Relaxed structures from a DFT study of cyclo[C(CC)CCCHCHCH] adsorbed on Ru(10-15)

They can include metastable forms and reference structures, such as a clean host or a free molecule. Learned potentials proposed many of the starting structures, and made any amorphous part.

A slab (C8H3Ru80), relaxed in rev-vdW-DF2 with the first 40 atoms held:
91
Lattice="12.5651 0 0 -1.1695 10.7792 0 0 0 25" pbc="T T F"
Ru 6.883 0.747 6
Ru 6.591 3.442 6
Ru 6.299 6.136 6
Ru 6.006 8.831 6
Ru 0.308 0.034 6.134
Ru 0.016 2.728 6.134
Ru -0.276 5.423 6.134
Ru -0.569 8.118 6.134
Ru 4.544 1.856 6.803
Ru 4.252 4.551 6.803
Ru 3.96 7.246 6.803
Ru 3.667 9.941 6.803
Ru 10.535 1.143 6.937
Ru 10.242 3.838 6.937
Ru 9.95 6.533 6.937
Ru 9.657 9.227 6.937
Ru 2.498 0.271 7.607
Ru 2.205 2.966 7.607
Ru 1.913 5.661 7.607
Ru 1.621 8.355 7.607
Ru 8.196 2.252 7.741
Ru 7.903 4.947 7.741
Ru 7.611 7.642 7.741
Ru 7.318 10.337 7.741
Ru 0.159 1.381 8.411
Ru -0.134 4.075 8.411
Ru -0.426 6.77 8.411
Ru -0.718 9.465 8.411
Ru 6.149 0.667 8.544
Ru 5.857 3.362 8.544
Ru 5.564 6.057 8.544
Ru 5.272 8.752 8.544
Ru 10.385 2.49 9.214
Ru 10.092 5.185 9.214
Ru 9.8 7.88 9.214
Ru 9.508 10.574 9.214
Ru 3.81 1.777 9.348
Ru 3.518 4.471 9.348
Ru 3.225 7.166 9.348
Ru 2.933 9.861 9.348
Ru 8.318 0.895 9.998
Ru 8.042 3.598 10.018
Ru 7.749 6.285 10.021
Ru 7.461 8.99 10.017
Ru 1.772 0.195 10.118
Ru 1.473 2.897 10.122
Ru 1.179 5.588 10.115
Ru 0.888 8.278 10.117
Ru 5.986 1.987 10.795
Ru 5.699 4.729 10.801
Ru 5.395 7.398 10.788
Ru 5.125 10.093 10.8
Ru 11.989 1.3 10.946
Ru 11.382 6.698 10.946
Ru 11.705 4.003 10.961
Ru 11.086 9.4 10.956
Ru 3.925 0.427 11.641
Ru 3.638 3.115 11.644
Ru 3.355 5.831 11.633
Ru 9.63 2.415 11.69
Ru 9.043 7.83 11.696
Ru 3.05 8.503 11.653
Ru 9.324 5.095 11.755
Ru 8.766 10.453 11.771
Ru 1.589 1.551 12.336
Ru 1.341 4.274 12.338
Ru 0.979 6.916 12.338
Ru 0.69 9.623 12.334
Ru 7.204 3.517 12.54
Ru 6.651 8.852 12.48
Ru 7.494 0.791 12.586
Ru 7.066 6.221 12.616
Ru 11.947 2.641 13.131
Ru 11.313 8.081 13.113
Ru 11.066 10.744 13.117
C 9.382 0.978 13.239
Ru 5.286 1.937 13.242
Ru 4.993 4.629 13.237
Ru 11.659 5.421 13.192
Ru 4.742 7.306 13.237
Ru 4.42 10.002 13.239
C 8.774 4.128 13.7
C 8.741 5.558 13.781
C 10.151 1.977 13.854
C 9.86 3.333 14.299
C 9.825 6.23 14.504
H 9.705 7.295 14.769
C 10.841 4.032 15.081
C 10.789 5.454 15.231
H 11.543 3.459 15.693
H 11.427 5.934 15.975

A slab (C8H3Ru80), relaxed in rev-vdW-DF2 with the first 40 atoms held:
91
Lattice="12.5651 0 0 -1.1695 10.7792 0 0 0 25" pbc="T T F"
Ru 6.883 0.747 6
Ru 6.591 3.442 6
Ru 6.299 6.136 6
Ru 6.006 8.831 6
Ru 0.308 0.034 6.134
Ru 0.016 2.728 6.134
Ru -0.276 5.423 6.134
Ru -0.569 8.118 6.134
Ru 4.544 1.856 6.803
Ru 4.252 4.551 6.803
Ru 3.96 7.246 6.803
Ru 3.667 9.941 6.803
Ru 10.535 1.143 6.937
Ru 10.242 3.838 6.937
Ru 9.95 6.533 6.937
Ru 9.657 9.227 6.937
Ru 2.498 0.271 7.607
Ru 2.205 2.966 7.607
Ru 1.913 5.661 7.607
Ru 1.621 8.355 7.607
Ru 8.196 2.252 7.741
Ru 7.903 4.947 7.741
Ru 7.611 7.642 7.741
Ru 7.318 10.337 7.741
Ru 0.159 1.381 8.411
Ru -0.134 4.075 8.411
Ru -0.426 6.77 8.411
Ru -0.718 9.465 8.411
Ru 6.149 0.667 8.544
Ru 5.857 3.362 8.544
Ru 5.564 6.057 8.544
Ru 5.272 8.752 8.544
Ru 10.385 2.49 9.214
Ru 10.092 5.185 9.214
Ru 9.8 7.88 9.214
Ru 9.508 10.574 9.214
Ru 3.81 1.777 9.348
Ru 3.518 4.471 9.348
Ru 3.225 7.166 9.348
Ru 2.933 9.861 9.348
Ru 8.339 0.909 10.009
Ru 8.033 3.603 10.008
Ru 7.744 6.299 10.002
Ru 7.475 8.988 10.024
Ru 1.761 0.192 10.117
Ru 1.48 2.89 10.123
Ru 1.184 5.578 10.117
Ru 0.893 8.271 10.105
Ru 5.992 2.041 10.807
Ru 5.69 4.73 10.782
Ru 5.422 7.422 10.813
Ru 5.109 10.085 10.803
Ru 11.991 1.286 10.944
Ru 11.704 3.97 10.941
Ru 11.402 6.663 10.947
Ru 11.107 9.356 10.939
Ru 3.914 0.426 11.634
Ru 3.63 3.132 11.642
Ru 3.347 5.821 11.646
Ru 3.05 8.513 11.63
Ru 9.35 5.141 11.734
Ru 9.057 7.76 11.717
Ru 8.754 10.467 11.738
Ru 9.603 2.409 11.821
Ru 1.618 1.566 12.345
Ru 1.309 4.247 12.338
Ru 1.03 6.946 12.324
Ru 0.72 9.581 12.334
Ru 7.455 0.825 12.496
Ru 6.947 6.236 12.477
Ru 7.216 3.559 12.559
Ru 6.699 8.933 12.561
Ru 11.853 2.599 13.14
Ru 11.579 5.311 13.119
Ru 11.349 7.991 13.087
Ru 11.141 10.694 13.068
Ru 5.217 1.962 13.24
Ru 5 4.647 13.23
Ru 4.703 7.317 13.236
Ru 4.339 9.992 13.239
C 10.045 3.988 13.391
C 8.883 3.251 13.748
C 10.333 1.275 13.81
C 9.287 10.633 13.855
C 9.038 1.856 14.137
C 8.236 9.764 14.342
C 7.973 1.006 14.627
H 8.476 8.745 14.656
C 7.013 10.361 14.755
H 7.167 1.475 15.203
H 6.316 9.785 15.37

A slab (C8H3Ru80), relaxed in rev-vdW-DF2 with the first 40 atoms held:
91
Lattice="12.5651 0 0 -1.1695 10.7792 0 0 0 25" pbc="T T F"
Ru 6.883 0.747 6
Ru 6.591 3.442 6
Ru 6.299 6.136 6
Ru 6.006 8.831 6
Ru 0.308 0.034 6.134
Ru 0.016 2.728 6.134
Ru -0.276 5.423 6.134
Ru -0.569 8.118 6.134
Ru 4.544 1.856 6.803
Ru 4.252 4.551 6.803
Ru 3.96 7.246 6.803
Ru 3.667 9.941 6.803
Ru 10.535 1.143 6.937
Ru 10.242 3.838 6.937
Ru 9.95 6.533 6.937
Ru 9.657 9.227 6.937
Ru 2.498 0.271 7.607
Ru 2.205 2.966 7.607
Ru 1.913 5.661 7.607
Ru 1.621 8.355 7.607
Ru 8.196 2.252 7.741
Ru 7.903 4.947 7.741
Ru 7.611 7.642 7.741
Ru 7.318 10.337 7.741
Ru 0.159 1.381 8.411
Ru -0.134 4.075 8.411
Ru -0.426 6.77 8.411
Ru -0.718 9.465 8.411
Ru 6.149 0.667 8.544
Ru 5.857 3.362 8.544
Ru 5.564 6.057 8.544
Ru 5.272 8.752 8.544
Ru 10.385 2.49 9.214
Ru 10.092 5.185 9.214
Ru 9.8 7.88 9.214
Ru 9.508 10.574 9.214
Ru 3.81 1.777 9.348
Ru 3.518 4.471 9.348
Ru 3.225 7.166 9.348
Ru 2.933 9.861 9.348
Ru 8.326 0.91 10.01
Ru 8.043 3.601 10.025
Ru 7.749 6.307 10.009
Ru 7.45 8.989 10.02
Ru 1.777 0.194 10.125
Ru 1.471 2.89 10.111
Ru 1.18 5.578 10.11
Ru 0.885 8.281 10.12
Ru 5.994 2.02 10.795
Ru 5.692 4.667 10.786
Ru 5.391 7.447 10.795
Ru 5.119 10.107 10.793
Ru 11.67 3.976 10.943
Ru 11.994 1.272 10.952
Ru 11.397 6.668 10.967
Ru 11.109 9.356 10.954
Ru 3.639 3.114 11.626
Ru 3.34 5.807 11.634
Ru 3.042 8.52 11.64
Ru 3.94 0.424 11.668
Ru 9.639 2.382 11.712
Ru 9.319 5.097 11.739
Ru 8.754 10.549 11.742
Ru 9.066 7.796 11.81
Ru 1.622 1.572 12.326
Ru 1.272 4.22 12.334
Ru 1.029 6.934 12.334
Ru 0.71 9.629 12.347
Ru 7.534 0.854 12.483
Ru 6.793 6.171 12.5
Ru 7.396 3.527 12.636
Ru 6.693 8.88 12.602
Ru 11.936 2.603 13.103
Ru 11.684 5.314 13.147
Ru 10.968 10.725 13.14
Ru 5.328 1.953 13.232
Ru 4.967 4.616 13.239
Ru 4.664 7.328 13.243
Ru 11.42 7.985 13.151
Ru 4.447 10.027 13.235
C 9.344 9.622 13.449
C 8.375 6.07 13.673
C 8.462 8.554 13.733
C 8.847 4.737 13.798
C 9.021 7.271 14.15
C 10.066 4.57 14.592
C 10.275 7.102 14.868
H 10.303 3.593 15.032
C 10.727 5.739 15.116
H 10.569 7.871 15.596
H 11.482 5.599 15.895

A slab (C8H3Ru80), relaxed in rev-vdW-DF2 with the first 40 atoms held:
91
Lattice="12.5651 0 0 -1.1695 10.7792 0 0 0 25" pbc="T T F"
Ru 6.883 0.747 6
Ru 6.591 3.442 6
Ru 6.299 6.136 6
Ru 6.006 8.831 6
Ru 0.308 0.034 6.134
Ru 0.016 2.728 6.134
Ru -0.276 5.423 6.134
Ru -0.569 8.118 6.134
Ru 4.544 1.856 6.803
Ru 4.252 4.551 6.803
Ru 3.96 7.246 6.803
Ru 3.667 9.941 6.803
Ru 10.535 1.143 6.937
Ru 10.242 3.838 6.937
Ru 9.95 6.533 6.937
Ru 9.657 9.227 6.937
Ru 2.498 0.271 7.607
Ru 2.205 2.966 7.607
Ru 1.913 5.661 7.607
Ru 1.621 8.355 7.607
Ru 8.196 2.252 7.741
Ru 7.903 4.947 7.741
Ru 7.611 7.642 7.741
Ru 7.318 10.337 7.741
Ru 0.159 1.381 8.411
Ru -0.134 4.075 8.411
Ru -0.426 6.77 8.411
Ru -0.718 9.465 8.411
Ru 6.149 0.667 8.544
Ru 5.857 3.362 8.544
Ru 5.564 6.057 8.544
Ru 5.272 8.752 8.544
Ru 10.385 2.49 9.214
Ru 10.092 5.185 9.214
Ru 9.8 7.88 9.214
Ru 9.508 10.574 9.214
Ru 3.81 1.777 9.348
Ru 3.518 4.471 9.348
Ru 3.225 7.166 9.348
Ru 2.933 9.861 9.348
Ru 8.319 0.901 9.993
Ru 8.041 3.587 10.03
Ru 7.751 6.295 10.005
Ru 7.446 8.968 9.998
Ru 1.77 0.191 10.128
Ru 1.466 2.888 10.124
Ru 1.181 5.586 10.114
Ru 0.882 8.277 10.126
Ru 6.011 2.018 10.827
Ru 5.703 4.703 10.802
Ru 5.406 7.393 10.812
Ru 5.13 10.096 10.806
Ru 11.97 1.307 10.953
Ru 11.696 4.01 10.954
Ru 11.376 6.707 10.961
Ru 11.095 9.416 10.965
Ru 3.924 0.429 11.644
Ru 3.633 3.111 11.642
Ru 3.347 5.816 11.646
Ru 3.035 8.503 11.645
Ru 9.641 2.421 11.747
Ru 9.291 5.143 11.711
Ru 9.038 7.811 11.713
Ru 8.768 10.385 11.686
Ru 1.573 1.526 12.343
Ru 1.332 4.265 12.328
Ru 0.973 6.912 12.345
Ru 0.697 9.621 12.347
Ru 6.965 6.222 12.492
Ru 6.646 8.849 12.484
Ru 7.505 0.776 12.605
Ru 7.286 3.493 12.633
Ru 11.956 2.686 13.147
Ru 11.328 8.092 13.114
Ru 12.096 0.012 13.188
C 9.426 0.775 13.172
Ru 5.011 4.619 13.234
Ru 11.615 5.385 13.173
Ru 4.703 7.312 13.243
Ru 4.406 10 13.238
Ru 5.293 1.922 13.253
C 9.219 3.398 13.671
C 9.239 4.806 13.708
C 10.461 1.277 14.002
C 10.207 2.638 14.485
C 10.002 5.546 14.691
H 9.742 6.574 14.962
C 11.143 3.397 15.261
C 11.019 4.823 15.385
H 11.861 2.877 15.899
H 11.637 5.335 16.125

A slab (C8H3Ru80), relaxed in rev-vdW-DF2 with the first 40 atoms held:
91
Lattice="12.5651 0 0 -1.1695 10.7792 0 0 0 25" pbc="T T F"
Ru 6.883 0.747 6
Ru 6.591 3.442 6
Ru 6.299 6.136 6
Ru 6.006 8.831 6
Ru 0.308 0.034 6.134
Ru 0.016 2.728 6.134
Ru -0.276 5.423 6.134
Ru -0.569 8.118 6.134
Ru 4.544 1.856 6.803
Ru 4.252 4.551 6.803
Ru 3.96 7.246 6.803
Ru 3.667 9.941 6.803
Ru 10.535 1.143 6.937
Ru 10.242 3.838 6.937
Ru 9.95 6.533 6.937
Ru 9.657 9.227 6.937
Ru 2.498 0.271 7.607
Ru 2.205 2.966 7.607
Ru 1.913 5.661 7.607
Ru 1.621 8.355 7.607
Ru 8.196 2.252 7.741
Ru 7.903 4.947 7.741
Ru 7.611 7.642 7.741
Ru 7.318 10.337 7.741
Ru 0.159 1.381 8.411
Ru -0.134 4.075 8.411
Ru -0.426 6.77 8.411
Ru -0.718 9.465 8.411
Ru 6.149 0.667 8.544
Ru 5.857 3.362 8.544
Ru 5.564 6.057 8.544
Ru 5.272 8.752 8.544
Ru 10.385 2.49 9.214
Ru 10.092 5.185 9.214
Ru 9.8 7.88 9.214
Ru 9.508 10.574 9.214
Ru 3.81 1.777 9.348
Ru 3.518 4.471 9.348
Ru 3.225 7.166 9.348
Ru 2.933 9.861 9.348
Ru 8.357 0.901 10.005
Ru 8.05 3.603 10.005
Ru 7.774 6.294 10.001
Ru 7.472 8.988 10.006
Ru 1.762 0.203 10.131
Ru 1.454 2.889 10.112
Ru 1.186 5.59 10.123
Ru 0.893 8.286 10.125
Ru 5.993 1.998 10.776
Ru 5.689 4.72 10.82
Ru 5.424 7.399 10.795
Ru 5.102 10.107 10.794
Ru 11.962 1.301 10.922
Ru 11.667 3.991 10.915
Ru 11.376 6.697 10.925
Ru 11.069 9.387 10.911
Ru 3.698 3.139 11.57
Ru 3.063 8.499 11.62
Ru 3.947 0.426 11.717
Ru 9.327 5.104 11.743
Ru 3.344 5.823 11.656
Ru 9.604 2.408 11.756
Ru 9.047 7.792 11.751
Ru 8.752 10.475 11.758
Ru 0.972 6.919 12.328
Ru 7.623 0.799 12.449
Ru 1.219 4.335 12.392
Ru 0.704 9.585 12.386
Ru 1.566 1.53 12.493
Ru 7.259 3.541 12.468
Ru 6.998 6.212 12.468
Ru 6.661 8.92 12.476
Ru 11.769 2.644 13.069
Ru 11.566 5.357 13.07
Ru 11.292 8.043 13.069
Ru 10.951 10.728 13.079
Ru 4.776 7.265 13.226
Ru 5.499 1.953 13.31
C 2.518 3.202 13.284
Ru 5.002 4.635 13.331
Ru 4.499 9.926 13.354
C 3.005 0.82 13.77
C 1.952 10.192 13.881
C 3.67 3.133 14.115
C 3.808 1.756 14.588
C 2.899 9.63 14.813
H 2.807 8.592 15.139
C 4.882 1.187 15.35
C 3.832 10.523 15.444
H 5.462 1.806 16.04
H 4.514 10.121 16.196
